Relaxed structures: R-3m KHoS2(10-11) on Fd-3m Si(100)

4 cells of KHoS2(10-11) on 8 of Si(100), with [01-1-1] along [011]; the film is strained by +1.5% and −1.3% in the plane and −0.2% along its normal. The learned potential PET-MAD placed the film on the substrate, for up to three pairs of terminations. DFT then relaxed up to 6 Å on each side of the interface, with the rest of the substrate held and the rest of the film rigid, and the same atoms of each slab alone.

The strained slab of R-3m KHoS2(10-11) alone (24 Ho, 24 K and 48 S atoms), relaxed in r2SCAN+rVV10:
96
Lattice="-7.6806 0 0 -3.8403 -15.3612 0 0 0 34.56" pbc="T T F"
K -4.811 -7.809 6.915
K -6.73 -0.128 6.913
S -8.982 -13.053 7.826
S -9.9 -9.148 7.787
S -3.223 -5.373 7.826
S -4.139 -1.468 7.787
Ho -7.148 -14.595 8.912
Ho -8.149 -10.792 8.874
Ho -9.069 -6.914 8.912
Ho -2.389 -3.112 8.874
S -5.937 -12.242 9.629
S -6.829 -8.409 9.561
S -7.858 -4.562 9.629
S -1.069 -0.729 9.561
K -10.857 -13.516 10.335
K -4.107 -9.765 10.298
K -5.097 -5.835 10.335
K -6.028 -2.084 10.297
S -8.074 -14.86 11.339
S -9.037 -10.996 11.328
S -2.313 -7.18 11.339
S -3.277 -3.315 11.328
Ho -6.89 -12.505 12.168
Ho -7.833 -8.664 12.165
Ho -8.81 -4.824 12.168
Ho -2.073 -0.984 12.165
S -4.802 -14.009 13.069
S -5.762 -10.169 13.069
S -6.722 -6.329 13.069
S -7.683 -2.489 13.069
K -9.756 -15.345 13.868
K -3.036 -11.505 13.868
K -3.996 -7.665 13.868
K -4.956 -3.824 13.868
S -7.989 -12.839 14.665
S -8.949 -8.999 14.665
S -2.228 -5.159 14.665
S -3.188 -1.319 14.665
Ho -5.889 -14.315 15.574
Ho -6.849 -10.474 15.574
Ho -7.81 -6.634 15.574
Ho -1.089 -2.794 15.574
S -4.751 -11.948 16.483
S -5.711 -8.107 16.483
S -6.671 -4.267 16.483
S -7.631 -0.427 16.483
K -9.705 -13.284 17.281
K -2.985 -9.443 17.281
K -3.945 -5.603 17.281
K -4.905 -1.763 17.281
S -6.978 -14.618 18.079
S -7.938 -10.778 18.079
S -8.898 -6.937 18.079
S -2.177 -3.097 18.079
Ho -5.838 -12.253 18.987
Ho -6.798 -8.412 18.987
Ho -7.758 -4.572 18.987
Ho -1.038 -0.732 18.987
S -3.74 -13.726 19.896
S -4.7 -9.886 19.896
S -5.66 -6.046 19.896
S -6.62 -2.205 19.896
K -8.694 -15.062 20.694
K -9.654 -11.222 20.694
K -2.934 -7.381 20.694
K -3.894 -3.541 20.694
S -6.927 -12.556 21.492
S -7.887 -8.716 21.492
S -8.847 -4.875 21.492
S -2.126 -1.035 21.492
Ho -4.848 -14.062 22.421
Ho -5.788 -10.221 22.413
Ho -6.768 -6.381 22.421
Ho -7.708 -2.541 22.413
S -4.593 -7.861 23.239
S -6.513 -0.181 23.239
S -3.632 -11.724 23.253
S -5.552 -4.044 23.253
K -9.503 -9.208 24.241
K -3.742 -1.528 24.241
K -8.574 -12.965 24.279
K -2.814 -5.285 24.279
S -5.858 -14.316 25.028
S -6.752 -10.485 24.962
S -7.779 -6.636 25.028
S -0.991 -2.804 24.962
Ho -4.524 -11.932 25.74
Ho -5.531 -8.129 25.693
Ho -6.444 -4.251 25.74
Ho -7.451 -0.449 25.693
S -10.439 -13.57 26.817
S -3.672 -9.665 26.769
S -4.678 -5.89 26.817
S -5.592 -1.985 26.769
K -7.853 -14.916 27.671
K -2.092 -7.236 27.671
